Relaxed crystal structures

BaAg2Bi2 (P4/nmm), relaxed in r2SCAN+rVV10:
{"group": "P4/nmm", "origin": 2, "cell": {"a": 4.922, "c": 11.936}, "sites": [["Ba", "2c", 0.25, 0.25, 0.2394], ["Ag", "2a", 0.75, 0.25, 0], ["Ag", "2c", 0.25, 0.25, 0.636], ["Bi", "2b", 0.75, 0.25, 0.5], ["Bi", "2c", 0.25, 0.25, 0.8695]]}

BaCd2Bi2 (P-3m1), relaxed in r2SCAN+rVV10:
{"group": "P-3m1", "cell": {"a": 4.914, "c": 8.147}, "sites": [["Ba", "1a", 0, 0, 0], ["Cd", "2d", "1/3", "2/3", 0.6304], ["Bi", "2d", "1/3", "2/3", 0.2591]]}

BaHg2Bi2 (P-3m1), relaxed in r2SCAN+rVV10:
{"group": "P-3m1", "cell": {"a": 4.989, "c": 7.966}, "sites": [["Ba", "1a", 0, 0, 0], ["Hg", "2d", "1/3", "2/3", 0.6573], ["Bi", "2d", "1/3", "2/3", 0.2645]]}

BaPb2Bi2 (R-3m), relaxed in r2SCAN+rVV10:
{"group": "R-3m", "cell": {"a": 4.75, "c": 29.096}, "sites": [["Ba", "3a", 0, 0, 0], ["Pb", "6c", 0, 0, 0.2063], ["Bi", "6c", 0, 0, 0.4091]]}

BaHg2Bi2 (R-3m), relaxed in r2SCAN+rVV10:
{"group": "R-3m", "cell": {"a": 5.399, "c": 18.668}, "sites": [["Ba", "3a", 0, 0, 0], ["Hg", "6c", 0, 0, 0.4127], ["Bi", "6c", 0, 0, 0.1977]]}

BaMg2Pb2 (P4/nmm), relaxed in r2SCAN+rVV10:
{"group": "P4/nmm", "origin": 2, "cell": {"a": 4.952, "c": 12.24}, "sites": [["Ba", "2c", 0.25, 0.25, 0.25], ["Mg", "2a", 0.75, 0.25, 0], ["Mg", "2c", 0.25, 0.25, 0.6353], ["Pb", "2b", 0.75, 0.25, 0.5], ["Pb", "2c", 0.25, 0.25, 0.8661]]}

Li2BaBi2 (P4/nmm), relaxed in r2SCAN:
{"group": "P4/nmm", "origin": 2, "cell": {"a": 4.87, "c": 11.99}, "sites": [["Ba", "2c", 0.25, 0.25, 0.2387], ["Li", "2a", 0.75, 0.25, 0], ["Li", "2c", 0.25, 0.25, 0.6387], ["Bi", "2b", 0.75, 0.25, 0.5], ["Bi", "2c", 0.25, 0.25, 0.8686]]}

BaZn2Bi2 (I4/mmm), relaxed in r2SCAN:
{"group": "I4/mmm", "cell": {"a": 4.482, "c": 14.669}, "sites": [["Ba", "2a", 0, 0, 0], ["Zn", "4d", 0, 0.5, 0.25], ["Bi", "4e", 0, 0, 0.3675]]}

BaTl2Bi2 (P63/mmc), relaxed in r2SCAN+rVV10:
{"group": "P6_3/mmc", "cell": {"a": 4.857, "c": 19.274}, "sites": [["Ba", "2a", 0, 0, 0], ["Tl", "4f", "1/3", "2/3", 0.1748], ["Bi", "4f", "1/3", "2/3", 0.6132]]}

BaPt2Cd2 (I4/mmm), relaxed in r2SCAN+rVV10:
{"group": "I4/mmm", "cell": {"a": 4.412, "c": 12.025}, "sites": [["Ba", "2a", 0, 0, 0], ["Cd", "4d", 0, 0.5, 0.25], ["Pt", "4e", 0, 0, 0.3916]]}

BaCd2Bi2 (I4/mmm), relaxed in r2SCAN+rVV10:
{"group": "I4/mmm", "cell": {"a": 4.637, "c": 14.912}, "sites": [["Ba", "2a", 0, 0, 0], ["Cd", "4d", 0, 0.5, 0.25], ["Bi", "4e", 0, 0, 0.3793]]}

BaIr2B2 (I4/mmm), relaxed in r2SCAN+rVV10:
{"group": "I4/mmm", "cell": {"a": 3.926, "c": 11.373}, "sites": [["Ba", "2a", 0, 0, 0], ["Ir", "4d", 0, 0.5, 0.25], ["B", "4e", 0, 0, 0.3189]]}

BaIr2B2 (Fddd), relaxed in r2SCAN:
{"group": "Fddd", "origin": 2, "cell": {"a": 6.227, "b": 9.559, "c": 10.818}, "sites": [["Ba", "8a", 0.125, 0.125, 0.125], ["Ir", "16g", 0.125, 0.125, 0.493], ["B", "16f", 0.125, 0.4558, 0.125]]}
